Relaxed structures from a DFT study of S on O's site in Ta2O5 (C2/c)

They can include metastable forms and reference structures, such as a clean host or a free molecule. Learned potentials proposed many of the starting structures, and made any amorphous part.

A periodic cell (O49STa20, charge +1, atomic moments summing to 0.7 μB), relaxed in r2SCAN:
70
Lattice="6.4114 -7.3006 0.0282 -7.7548 -2.4335 5.341 -5.068 -7.3006 -5.3974" pbc="T T T"
Ta -0.77 -13.42 -4.114
Ta -3.646 -10.997 -3.968
O -5.388 -6.782 -4.025
Ta -3.615 -6.069 -3.982
O -1.79 -14.97 -3.393
O -1.782 -10.076 -3.392
O 2.197 -11.769 -2.922
O -4.273 -9.466 -2.873
O -0.808 -12.412 -2.578
O -7.234 -10.05 -2.606
O -0.791 -7.559 -2.537
O -3.274 -11.805 -2.02
O 3.183 -9.265 -2.026
O -3.304 -6.918 -2.022
Ta -1.439 -10.898 -1.457
Ta -7.872 -8.536 -1.473
Ta 2.174 -10.756 -1.371
O 0.344 -10.178 -1.389
O -6.09 -7.913 -1.44
Ta -1.437 -6.051 -1.443
Ta -4.255 -13.369 -1.291
O -6.029 -12.635 -1.34
Ta -4.279 -8.503 -1.315
O 0.336 -5.364 -1.296
Ta 2.079 -6.154 -1.186
O -2.431 -14.252 -0.702
O -8.849 -11.827 -0.714
O -2.447 -9.373 -0.703
O 3.966 -6.953 -0.652
O -2.537 -4.518 -0.735
S -5.312 -5.457 -0.529
O -4.941 -14.876 -0.201
O -4.951 -10.001 -0.213
O 1.431 -7.647 -0.152
O 1.448 -2.726 -0.144
O -7.825 -14.33 0.139
O -1.376 -11.912 0.11
O -7.859 -9.471 0.111
O -1.469 -7.004 0.136
O -1.469 -2.183 0.113
O -10.358 -10.075 0.638
O -3.994 -2.823 0.624
O -3.92 -12.483 0.659
O -3.97 -7.675 0.703
O 2.445 -5.243 0.714
Ta -8.51 -10.969 1.235
Ta -8.53 -6.085 1.228
Ta -2.154 -3.705 1.23
O -6.719 -11.638 1.335
O -0.339 -9.254 1.344
Ta -2.102 -8.508 1.26
O -0.358 -4.379 1.326
Ta -4.941 -10.913 1.367
Ta 1.431 -8.576 1.466
O -6.774 -6.855 1.451
Ta -4.983 -6.271 1.691
O -3.107 -10.048 1.982
O -9.52 -7.637 1.954
O -3.161 -5.251 1.996
O -5.625 -9.42 2.505
O 0.782 -7.028 2.53
O -5.639 -4.62 2.531
O -2.098 -7.546 2.834
O -8.521 -5.101 2.784
O -4.636 -2.108 3.337
O -4.603 -7.002 3.478
Ta -2.73 -10.899 3.95
Ta -2.71 -6.053 3.989
O -0.966 -10.195 4.053
Ta -5.628 -3.654 4.125

A periodic cell (O49STa20, charge +3, atomic moments summing to 0.7 μB), relaxed in r2SCAN:
70
Lattice="6.4114 -7.3006 0.0282 -7.7548 -2.4335 5.341 -5.068 -7.3006 -5.3974" pbc="T T T"
Ta -0.789 -13.404 -4.141
O -5.418 -6.83 -4.089
Ta -3.743 -11.033 -4.006
Ta -3.671 -6.13 -3.987
O -1.804 -14.969 -3.397
O -1.754 -10.044 -3.446
O 2.119 -11.87 -2.86
O -4.282 -9.494 -2.881
O -0.772 -12.423 -2.574
O -7.209 -10.02 -2.62
O -0.797 -7.549 -2.548
O 3.166 -9.308 -2.072
O -3.236 -11.794 -2.048
O -3.307 -6.947 -2.047
Ta -1.463 -10.754 -1.713
O 0.316 -10.131 -1.462
Ta -7.832 -8.484 -1.534
Ta 2.16 -10.75 -1.402
O -6.066 -7.758 -1.432
Ta -1.469 -6.088 -1.413
Ta -4.231 -13.364 -1.285
O -6.002 -12.615 -1.322
Ta -4.3 -8.505 -1.33
O 0.301 -5.387 -1.274
Ta 2.033 -6.215 -1.154
O -2.382 -14.205 -0.702
O -8.835 -11.803 -0.715
O -2.449 -9.421 -0.675
O 3.941 -6.978 -0.651
O -2.687 -4.603 -0.701
S -5.756 -5.229 -0.299
O -4.99 -9.971 -0.23
O -4.901 -14.82 -0.142
O 1.4 -7.7 -0.145
O 1.437 -2.733 -0.147
O -0.826 -12.051 0.008
O -7.824 -14.323 0.146
O -7.816 -9.394 0.094
O -1.526 -2.25 0.061
O -1.466 -7.039 0.155
O -3.763 -12.398 0.611
O -10.347 -10.067 0.624
O -3.994 -7.623 0.65
O -4.063 -2.872 0.623
O 2.417 -5.261 0.723
Ta -8.456 -10.858 1.16
Ta -2.222 -3.714 1.227
O -6.701 -11.627 1.298
Ta -2.1 -8.515 1.281
Ta -8.567 -6.191 1.268
O -0.426 -4.418 1.29
Ta -4.934 -10.886 1.351
O -0.362 -9.285 1.387
Ta 1.402 -8.596 1.503
O -6.778 -6.911 1.487
Ta -4.98 -6.387 1.802
O -3.125 -10.038 1.997
O -9.542 -7.628 1.999
O -3.207 -5.269 2.017
O -5.622 -9.413 2.496
O 0.773 -7.031 2.543
O -5.644 -4.654 2.532
O -8.498 -5.07 2.723
O -2.13 -7.534 2.842
O -4.618 -2.103 3.349
O -4.638 -7.017 3.553
Ta -2.724 -10.901 3.94
Ta -2.677 -6.028 4.006
O -0.97 -10.208 4.071
Ta -5.625 -3.676 4.107

A periodic cell (O49STa20, charge +6), relaxed in r2SCAN:
70
Lattice="6.4114 -7.3006 0.0282 -7.7548 -2.4335 5.341 -5.068 -7.3006 -5.3974" pbc="T T T"
Ta -0.685 -13.461 -4.092
O -5.342 -6.84 -4.053
Ta -3.614 -6.006 -4.016
Ta -3.548 -10.923 -3.946
O -1.81 -14.961 -3.39
O -1.758 -10.066 -3.406
O 2.062 -11.855 -2.865
O -4.334 -9.461 -2.918
O -0.759 -12.445 -2.557
O -7.126 -9.928 -2.64
O -0.762 -7.535 -2.593
O 3.12 -9.282 -2.096
O -3.261 -6.905 -2.098
O -3.281 -11.805 -2.05
Ta -1.381 -10.943 -1.469
Ta -7.792 -8.442 -1.478
Ta -1.402 -6.031 -1.515
O -6.143 -12.651 -1.397
Ta 2.258 -10.792 -1.416
Ta -4.209 -8.413 -1.415
O -6.027 -7.733 -1.359
Ta -4.341 -13.308 -1.335
O 0.417 -10.348 -1.262
O 0.369 -5.383 -1.315
Ta 2.04 -6.247 -0.912
O -2.494 -14.229 -0.754
O -8.894 -11.849 -0.745
O -2.503 -9.392 -0.74
O 3.963 -6.95 -0.662
O -2.594 -4.529 -0.681
O -4.978 -14.827 -0.235
O 1.431 -2.743 -0.204
O 1.503 -7.87 -0.143
O -1.57 -2.115 0.034
O -7.882 -14.368 0.087
O -1.426 -11.862 0.13
O -5.089 -9.574 0.136
O -7.832 -9.463 0.082
O -1.351 -7.02 0.06
O -3.83 -7.477 0.515
O -3.976 -12.442 0.556
O -10.351 -10.053 0.619
O 2.446 -5.265 0.717
O -4.195 -3.164 0.79
Ta -2.016 -8.476 1.126
Ta -8.548 -6.033 1.143
Ta -8.437 -10.963 1.197
O -6.85 -6.869 1.204
Ta -1.885 -3.551 1.185
O -6.691 -11.697 1.305
S -4.654 -4.663 1.319
O -0.254 -4.41 1.325
Ta -4.934 -11.003 1.358
O -0.34 -9.31 1.383
Ta -5.357 -7.896 1.526
Ta 1.355 -8.487 1.658
O -9.573 -7.575 1.946
O -3.185 -9.961 1.995
O -3.276 -4.998 1.98
O 0.65 -6.96 2.44
O -5.625 -4.464 2.408
O -5.769 -9.47 2.573
O -2.149 -7.482 2.699
O -8.561 -5.057 2.728
O -4.726 -7.189 3.193
O -4.607 -2.103 3.344
Ta -2.681 -10.798 3.816
Ta -2.808 -6.14 3.926
O -0.937 -10.168 4.03
Ta -5.603 -3.596 4.312

A periodic cell (O49STa20, charge +5, atomic moments summing to 0.7 μB), relaxed in r2SCAN:
70
Lattice="6.4114 -7.3006 0.0282 -7.7548 -2.4335 5.341 -5.068 -7.3006 -5.3974" pbc="T T T"
Ta -0.688 -13.459 -4.1
Ta -3.628 -10.938 -3.959
O -5.35 -6.84 -4.041
Ta -3.636 -5.967 -3.967
O -1.788 -14.947 -3.389
O -1.781 -10.055 -3.399
O -4.352 -9.468 -2.906
O 2.076 -11.881 -2.755
O -0.75 -12.44 -2.563
O -7.129 -9.928 -2.62
O -0.755 -7.513 -2.595
O -3.29 -11.815 -2.065
O 3.114 -9.268 -2.077
O -3.247 -6.931 -2.087
Ta -1.402 -10.954 -1.488
Ta -7.794 -8.444 -1.469
Ta -1.41 -6.009 -1.491
Ta -4.322 -13.365 -1.39
O -6.126 -12.656 -1.413
Ta -4.203 -8.428 -1.404
Ta 2.237 -10.735 -1.307
O 0.387 -10.319 -1.262
O -6.02 -7.73 -1.321
O 0.356 -5.334 -1.318
Ta 2.03 -6.185 -0.924
O -2.506 -14.235 -0.752
O -8.892 -11.855 -0.758
O -2.508 -9.411 -0.735
O 3.95 -6.959 -0.652
O -2.577 -4.537 -0.674
O -4.992 -14.806 -0.195
O 1.405 -7.757 -0.16
O 1.434 -2.722 -0.195
O -1.417 -2.088 0.037
O -7.866 -14.37 0.08
O -1.417 -11.89 0.111
O -7.85 -9.473 0.074
O -1.341 -7.039 0.053
O -5.096 -9.576 0.15
O -3.795 -7.51 0.503
O -3.981 -12.432 0.558
O -10.363 -10.041 0.616
O -3.949 -2.818 0.636
O 2.451 -5.237 0.718
Ta -1.993 -8.492 1.135
Ta -8.582 -6.025 1.145
Ta -8.471 -10.961 1.216
O -6.921 -6.945 1.218
Ta -1.976 -3.481 1.156
O -6.708 -11.683 1.306
O -0.319 -4.39 1.298
Ta -4.945 -11.013 1.372
O -0.311 -9.331 1.353
S -4.75 -5.094 1.4
Ta -5.353 -7.88 1.505
Ta 1.434 -8.604 1.551
O -3.176 -9.962 1.986
O -9.581 -7.575 1.959
O -3.301 -5.051 1.963
O 0.712 -7.036 2.449
O -5.662 -4.475 2.4
O -5.761 -9.439 2.57
O -2.131 -7.495 2.701
O -8.57 -5.047 2.724
O -4.708 -7.193 3.197
O -4.589 -2.111 3.337
Ta -2.666 -10.778 3.82
Ta -2.777 -6.127 3.926
O -0.921 -10.144 3.996
Ta -5.587 -3.575 4.297

A periodic cell (O49STa20), relaxed in r2SCAN:
70
Lattice="6.4114 -7.3006 0.0282 -7.7548 -2.4335 5.341 -5.068 -7.3006 -5.3974" pbc="T T T"
Ta -0.765 -13.394 -4.114
O -5.389 -6.763 -4.131
Ta -3.636 -6.019 -4.098
Ta -3.627 -10.989 -3.998
O -1.779 -14.938 -3.395
O -1.828 -10.025 -3.362
O 2.142 -11.764 -2.923
O -4.413 -9.588 -2.849
O -0.736 -12.406 -2.561
O -7.201 -10.014 -2.572
O -0.714 -7.494 -2.538
O -3.237 -11.811 -2.046
O 3.154 -9.392 -1.913
S -3.447 -6.872 -1.856
Ta -7.92 -8.501 -1.476
O -6.063 -12.611 -1.411
Ta -1.422 -10.916 -1.431
Ta -1.288 -5.982 -1.355
O 0.476 -5.242 -1.35
Ta -4.289 -13.322 -1.343
O 0.355 -10.215 -1.314
O -6.143 -7.862 -1.332
Ta 2.19 -6.082 -1.272
Ta 2.115 -10.973 -1.246
Ta -4.491 -8.812 -1.192
O -2.468 -14.24 -0.711
O -8.861 -11.81 -0.729
O 3.994 -6.946 -0.675
O -2.394 -4.453 -0.708
O -2.515 -9.457 -0.65
O -4.993 -14.838 -0.323
O 1.448 -7.562 -0.173
O -4.932 -5.159 -0.174
O -5.079 -10.223 -0.084
O 1.451 -2.686 -0.14
O -7.848 -14.31 0.096
O -1.426 -11.91 0.117
O -7.881 -9.471 0.102
O -1.4 -7.022 0.155
O -1.41 -2.131 0.169
O -10.37 -10.036 0.614
O -3.95 -12.55 0.671
O -4.01 -7.749 0.736
O 2.49 -5.214 0.689
O -3.949 -2.773 0.664
Ta -8.513 -6.104 1.221
Ta -2.105 -3.656 1.247
Ta -8.55 -10.919 1.256
O -0.345 -9.236 1.322
Ta -2.152 -8.554 1.254
O -6.731 -6.814 1.297
O -0.332 -4.407 1.286
O -6.801 -11.717 1.39
Ta 1.421 -8.532 1.395
Ta -4.955 -6.145 1.408
Ta -5.008 -11.124 1.548
O -9.513 -7.629 1.939
O -3.129 -10.112 2.018
O -3.121 -5.215 1.964
O -5.626 -9.493 2.512
O 0.795 -6.992 2.489
O -5.634 -4.624 2.513
O -2.108 -7.564 2.809
O -8.506 -5.134 2.796
O -4.587 -6.947 3.34
O -4.649 -2.079 3.314
Ta -2.761 -6.048 3.928
Ta -2.722 -10.927 3.951
O -0.968 -10.206 4.024
Ta -5.61 -3.65 4.068

A periodic cell (O49STa20, charge +2), relaxed in r2SCAN:
70
Lattice="6.4114 -7.3006 0.0282 -7.7548 -2.4335 5.341 -5.068 -7.3006 -5.3974" pbc="T T T"
Ta -0.756 -13.404 -4.106
O -5.381 -6.734 -4.096
Ta -3.626 -5.971 -4.108
Ta -3.599 -10.968 -4.024
O -1.774 -14.955 -3.395
O -1.8 -10.067 -3.388
O 2.168 -11.701 -2.937
O -4.305 -9.453 -2.903
O -0.758 -12.428 -2.536
O -7.195 -10.016 -2.549
O -1.011 -7.526 -2.491
O -3.271 -11.782 -2.042
O 3.148 -9.342 -1.928
S -3.719 -6.59 -1.565
Ta -7.893 -8.494 -1.456
Ta -4.265 -13.319 -1.354
O -6.055 -12.612 -1.388
Ta -1.417 -10.933 -1.445
Ta 2.201 -10.871 -1.28
O -6.112 -7.894 -1.303
Ta -1.273 -5.968 -1.335
O 0.477 -5.272 -1.329
O 0.384 -10.315 -1.236
Ta -4.458 -8.878 -1.181
Ta 2.181 -6.153 -1.226
O -2.485 -14.236 -0.706
O -8.87 -11.795 -0.718
O -2.517 -9.393 -0.699
O 4.002 -6.927 -0.679
O -2.357 -4.416 -0.72
O -4.609 -5.604 -0.578
O -5.037 -14.832 -0.314
O -5.152 -10.262 -0.153
O 1.457 -7.622 -0.174
O 1.458 -2.711 -0.201
O -7.866 -14.299 0.101
O -1.484 -11.878 0.127
O -7.906 -9.445 0.142
O -1.413 -7.004 0.187
O -1.45 -2.107 0.166
O -10.421 -10.022 0.637
O -3.964 -12.542 0.686
O 2.482 -5.219 0.688
O -3.992 -2.87 0.661
O -4.027 -7.809 0.777
Ta -8.594 -10.913 1.242
O -6.701 -6.727 1.242
Ta -8.53 -6.086 1.227
O -0.339 -9.247 1.337
Ta -2.13 -8.546 1.266
O -0.315 -4.364 1.324
Ta -2.083 -3.634 1.261
Ta 1.424 -8.564 1.436
O -6.833 -11.651 1.467
Ta -5.018 -11.09 1.519
Ta -4.91 -6.221 1.524
O -3.122 -5.225 1.937
O -3.135 -10.113 2.003
O -9.524 -7.637 1.96
O -5.603 -4.565 2.405
O -5.634 -9.471 2.504
O 0.792 -7.008 2.492
O -2.123 -7.563 2.827
O -8.515 -5.135 2.808
O -4.622 -6.945 3.308
O -4.633 -2.085 3.326
Ta -2.688 -10.901 3.944
Ta -2.726 -6.04 3.945
O -0.948 -10.195 4.017
Ta -5.602 -3.671 4.03

A periodic cell (O49STa20, charge +4), relaxed in r2SCAN:
70
Lattice="6.4114 -7.3006 0.0282 -7.7548 -2.4335 5.341 -5.068 -7.3006 -5.3974" pbc="T T T"
Ta -3.642 -5.986 -4.157
Ta -0.757 -13.385 -4.062
O -5.372 -6.755 -4.059
Ta -3.654 -10.953 -4.012
O -1.774 -14.956 -3.363
O -1.804 -10.114 -3.449
O -4.254 -9.424 -2.84
O 2.326 -12.071 -2.65
O -0.74 -12.446 -2.48
O -7.157 -10.007 -2.449
O -0.989 -7.827 -2.421
O -3.284 -11.786 -2.053
O 3.105 -9.458 -1.974
Ta -1.172 -4.753 -1.814
Ta -1.435 -10.828 -1.609
O -6.156 -12.594 -1.45
Ta -7.844 -8.474 -1.484
S -2.028 -7.103 -1.48
Ta -4.389 -13.25 -1.401
O 0.334 -10.164 -1.407
O -6.076 -7.772 -1.332
Ta 2.18 -6.161 -1.189
O 0.478 -5.278 -1.233
Ta 2.007 -10.98 -1.126
Ta -4.445 -8.769 -1.124
O -2.474 -14.17 -0.78
O -8.904 -11.811 -0.698
O -2.545 -9.498 -0.641
O 3.99 -6.975 -0.636
O -2.49 -4.45 -0.539
O -5.066 -14.8 -0.316
O -5.122 -10.187 -0.168
O 1.457 -7.625 -0.155
O 1.405 -2.683 -0.175
O -5 -5.19 -0.138
O -1.491 -7.219 -0.029
O -7.859 -14.33 0.128
O -1.339 -11.721 0.107
O -7.891 -9.396 0.161
O -1.46 -2.2 0.167
O -3.979 -12.512 0.622
O -3.986 -7.726 0.65
O -10.418 -10.028 0.653
O 2.479 -5.218 0.709
O -3.982 -2.809 0.699
Ta -8.472 -5.916 0.843
Ta -8.561 -10.955 1.064
Ta -2.144 -8.674 1.3
O -6.817 -6.783 1.304
O -6.836 -11.704 1.368
O -0.343 -9.258 1.355
Ta -5.003 -6.183 1.446
O -0.367 -4.364 1.351
Ta -2.147 -3.679 1.39
Ta -5.053 -11.074 1.533
Ta 1.416 -8.533 1.469
O -9.447 -7.639 1.742
O -3.152 -10.199 2.007
O -3.179 -5.225 2.008
O -5.639 -9.487 2.518
O 0.743 -6.986 2.483
O -5.67 -4.63 2.503
O -2.13 -7.593 2.793
O -8.628 -5.39 2.823
O -4.626 -6.991 3.343
O -4.641 -2.073 3.362
Ta -2.818 -6.132 3.923
Ta -2.841 -10.947 3.998
O -1.069 -10.277 3.954
Ta -5.694 -3.635 4.035

A periodic cell (O49STa20, charge +1, atomic moments summing to 0.7 μB), relaxed in r2SCAN:
70
Lattice="6.4114 -7.3006 0.0282 -7.7548 -2.4335 5.341 -5.068 -7.3006 -5.3974" pbc="T T T"
Ta -3.631 -5.986 -4.159
Ta -0.755 -13.391 -4.113
O -5.38 -6.749 -4.131
Ta -3.613 -10.973 -4.01
O -1.766 -14.939 -3.393
O -1.817 -10.028 -3.376
O 2.148 -11.838 -2.871
O -4.369 -9.543 -2.841
O -0.738 -12.407 -2.55
O -7.183 -10.005 -2.552
O -0.849 -7.492 -2.519
O -3.245 -11.793 -2.049
O 3.147 -9.414 -1.92
S -3.436 -6.88 -1.878
Ta -7.904 -8.485 -1.47
Ta -4.287 -13.302 -1.364
O -6.068 -12.608 -1.424
Ta -1.42 -10.919 -1.443
O 0.359 -10.227 -1.3
O -6.113 -7.852 -1.315
Ta 2.221 -6.097 -1.263
Ta -1.238 -5.943 -1.327
O 0.508 -5.239 -1.335
Ta 2.111 -10.978 -1.215
Ta -4.519 -8.896 -1.135
O -2.475 -14.23 -0.717
O -8.862 -11.795 -0.715
O -2.535 -9.426 -0.677
O 4.004 -6.945 -0.675
O -2.386 -4.471 -0.702
O -5.023 -14.831 -0.373
O 1.465 -7.573 -0.173
O -4.89 -5.235 -0.216
O 1.456 -2.68 -0.158
O -5.149 -10.295 -0.108
O -7.848 -14.301 0.097
O -1.458 -11.884 0.12
O -7.885 -9.451 0.116
O -1.398 -7.009 0.165
O -1.424 -2.138 0.164
O -10.386 -10.019 0.614
O -3.973 -12.56 0.676
O -4.021 -7.773 0.722
O 2.496 -5.206 0.693
O -3.954 -2.799 0.667
Ta -8.556 -10.916 1.242
Ta -8.518 -6.099 1.213
O -0.341 -9.233 1.319
Ta -2.141 -8.551 1.256
O -6.736 -6.803 1.294
O -0.325 -4.383 1.3
Ta -2.102 -3.649 1.271
O -6.816 -11.703 1.439
Ta 1.426 -8.53 1.404
Ta -4.955 -6.16 1.419
Ta -5.008 -11.134 1.574
O -9.521 -7.621 1.932
O -3.138 -10.113 2.006
O -3.121 -5.213 1.964
O -5.63 -9.49 2.51
O 0.802 -6.983 2.476
O -5.627 -4.608 2.481
O -2.112 -7.563 2.806
O -8.51 -5.137 2.795
O -4.583 -6.946 3.332
O -4.632 -2.073 3.32
Ta -2.711 -10.936 3.948
Ta -2.76 -6.044 3.928
O -0.965 -10.208 4.016
Ta -5.607 -3.65 4.047

A periodic cell (O49STa20, charge +3, atomic moments summing to 0.8 μB), relaxed in r2SCAN:
70
Lattice="6.4114 -7.3006 0.0282 -7.7548 -2.4335 5.341 -5.068 -7.3006 -5.3974" pbc="T T T"
Ta -0.721 -13.412 -4.089
Ta -3.594 -10.979 -4.038
O -5.331 -6.738 -4.015
O -1.768 -14.955 -3.397
O -1.798 -10.067 -3.39
O -4.312 -9.447 -2.935
O 2.197 -11.835 -2.841
O -0.761 -12.425 -2.526
O -7.191 -10.017 -2.55
O -1.014 -7.507 -2.512
O -3.276 -11.774 -2.048
O 3.145 -9.342 -1.952
Ta -1.42 -10.912 -1.465
Ta -7.897 -8.499 -1.46
Ta -4.254 -13.302 -1.362
O -6.048 -12.615 -1.386
S -3.768 -6.556 -1.4
Ta -1.241 -5.912 -1.395
O 0.381 -10.304 -1.256
O -6.121 -7.88 -1.319
O 0.502 -5.27 -1.303
Ta 2.206 -10.822 -1.25
Ta -4.496 -8.91 -1.206
Ta 2.202 -6.19 -1.195
O -2.498 -14.238 -0.703
O -8.86 -11.806 -0.715
O -2.546 -9.376 -0.729
O 4.02 -6.936 -0.667
O -2.365 -4.406 -0.724
O -4.646 -5.582 -0.5
O -5.06 -14.856 -0.354
O -5.181 -10.296 -0.198
O 1.46 -7.649 -0.182
O 1.461 -2.723 -0.215
O -7.835 -14.323 0.108
O -1.5 -11.856 0.122
O -7.898 -9.452 0.137
O -1.482 -6.988 0.106
O -1.452 -2.116 0.16
O -10.407 -10.029 0.62
O -3.988 -12.554 0.688
O -4.046 -7.794 0.733
O 2.502 -5.227 0.694
O -3.999 -2.878 0.658
Ta -8.574 -10.919 1.24
Ta -2.135 -8.54 1.243
Ta -11.337 -8.392 1.18
Ta -8.526 -6.055 1.202
O -0.346 -9.224 1.314
O -6.718 -6.734 1.255
O -0.312 -4.375 1.323
Ta -2.078 -3.65 1.27
O -6.816 -11.662 1.482
Ta -5.014 -11.058 1.503
Ta 1.422 -8.556 1.456
Ta -4.937 -6.224 1.6
O -3.133 -5.227 1.945
O -3.132 -10.1 1.985
O -9.526 -7.639 1.962
O -5.618 -4.558 2.405
O -5.62 -9.454 2.498
O 0.792 -6.997 2.482
O -2.129 -7.549 2.796
O -8.519 -5.136 2.803
O -4.62 -6.958 3.337
O -4.634 -2.087 3.319
Ta -2.673 -10.908 3.945
O -0.941 -10.192 4.028
Ta -2.711 -6.047 3.956
Ta -5.598 -3.674 4.045

A periodic cell (O49STa20, charge +6), relaxed in r2SCAN:
70
Lattice="6.4114 -7.3006 0.0282 -7.7548 -2.4335 5.341 -5.068 -7.3006 -5.3974" pbc="T T T"
Ta -0.743 -13.46 -4.118
O -5.358 -6.798 -4.089
Ta -3.635 -5.972 -4.07
Ta -3.678 -10.96 -3.964
O -1.8 -14.965 -3.377
O -1.785 -10.075 -3.414
O -4.273 -9.418 -2.813
O 2.152 -12.079 -2.662
O -0.674 -12.525 -2.487
O -7.154 -9.993 -2.544
O -0.85 -7.737 -2.36
O -3.279 -11.78 -2.041
O 3.158 -9.531 -2.034
Ta -1.351 -10.988 -1.694
Ta -1.09 -4.269 -1.608
Ta -7.934 -8.529 -1.514
Ta -4.412 -13.261 -1.378
O -6.173 -12.604 -1.425
O 0.333 -10.166 -1.397
O -6.17 -7.753 -1.365
S -1.959 -7.612 -1.373
O 0.443 -5.237 -1.28
Ta 2.103 -6.133 -1.182
Ta 1.999 -11.02 -1.121
Ta -4.609 -8.741 -1.121
O -2.356 -9.152 -0.879
O -2.5 -14.211 -0.765
O -8.897 -11.798 -0.686
O 3.961 -7.028 -0.605
O -2.599 -4.689 -0.566
O -5.033 -14.802 -0.246
O -5.072 -10.213 -0.172
O 1.417 -7.619 -0.158
O -1.34 -2.589 -0.244
O -1.39 -7.159 -0.072
O -5.092 -5.147 -0.084
O 1.418 -2.666 -0.132
O -7.866 -14.355 0.143
O -1.487 -11.642 0.092
O -7.866 -9.402 0.161
O -3.991 -12.521 0.618
O -3.964 -7.722 0.585
O -10.368 -10.002 0.729
O 2.47 -5.217 0.711
O -3.912 -2.776 0.678
Ta -8.488 -5.928 0.831
Ta -8.568 -10.949 1.04
O -6.846 -11.729 1.349
O -6.818 -6.794 1.26
O -0.374 -4.378 1.338
Ta -2.202 -3.752 1.349
O -0.372 -9.257 1.357
Ta -2.143 -8.588 1.361
Ta 1.391 -8.527 1.45
Ta -5.041 -6.186 1.462
Ta -5.091 -11.119 1.558
O -3.135 -10.124 2.008
O -3.181 -5.249 2.031
O -9.487 -7.433 2.075
O -5.632 -9.53 2.549
O 0.739 -7.007 2.505
O -5.678 -4.653 2.552
O -8.439 -5.13 2.674
O -2.073 -7.573 2.841
O -4.602 -7.023 3.335
O -4.654 -2.096 3.364
Ta -2.811 -10.871 3.891
O -1.065 -10.198 4.022
Ta -2.84 -6.118 3.968
Ta -5.72 -3.642 4.069

A periodic cell (O49STa20, charge +5, atomic moments summing to 0.7 μB), relaxed in r2SCAN:
70
Lattice="6.4114 -7.3006 0.0282 -7.7548 -2.4335 5.341 -5.068 -7.3006 -5.3974" pbc="T T T"
Ta -0.776 -13.391 -4.06
O -5.387 -6.782 -4.081
Ta -3.67 -5.983 -4.082
Ta -3.684 -10.953 -3.974
O -1.791 -14.953 -3.361
O -1.817 -10.055 -3.405
O -4.288 -9.432 -2.831
O 2.147 -12.087 -2.653
O -7.147 -9.986 -2.559
O -0.749 -12.431 -2.491
O -0.787 -7.747 -2.38
O -3.303 -11.797 -2.054
O 3.152 -9.548 -2.025
Ta -1.435 -10.844 -1.593
Ta -1.105 -4.273 -1.608
O -6.171 -12.618 -1.455
Ta -7.845 -8.504 -1.505
S -1.755 -7.042 -1.465
Ta -4.408 -13.265 -1.379
O 0.311 -10.143 -1.368
O -6.094 -7.783 -1.337
O 0.458 -5.211 -1.286
Ta 2.115 -6.146 -1.182
Ta 1.974 -11.015 -1.123
Ta -4.504 -8.834 -1.087
O -2.496 -14.228 -0.774
O -8.895 -11.817 -0.697
O -2.557 -9.424 -0.682
O 3.959 -7.027 -0.606
O -2.624 -4.66 -0.547
O -5.052 -14.803 -0.253
O -1.334 -2.593 -0.252
O -5.177 -10.241 -0.16
O 1.42 -7.611 -0.139
O -5.105 -5.139 -0.081
O 1.427 -2.663 -0.138
O -1.351 -7.205 -0.038
O -7.864 -14.358 0.117
O -1.397 -11.723 0.101
O -7.873 -9.421 0.147
O -3.98 -12.509 0.599
O -3.962 -7.694 0.583
O -10.369 -9.99 0.748
O 2.469 -5.214 0.705
O -3.913 -2.768 0.674
Ta -8.477 -5.968 0.835
Ta -8.57 -10.971 1.035
Ta -2.134 -8.668 1.263
O -6.811 -6.836 1.264
O -0.382 -4.384 1.313
Ta -2.206 -3.746 1.341
O -6.853 -11.758 1.374
O -0.349 -9.286 1.364
Ta -5.037 -6.211 1.443
Ta 1.406 -8.53 1.478
Ta -5.093 -11.143 1.562
O -3.145 -10.164 2.015
O -9.506 -7.394 2.036
O -3.192 -5.238 2.022
O 0.728 -7.016 2.505
O -5.683 -4.658 2.539
O -5.629 -9.543 2.553
O -8.433 -5.144 2.677
O -2.124 -7.598 2.759
O -4.623 -7.02 3.328
O -4.632 -2.104 3.358
Ta -2.801 -10.853 3.896
Ta -2.823 -6.169 3.915
O -1.049 -10.208 4.033
Ta -5.687 -3.647 4.045
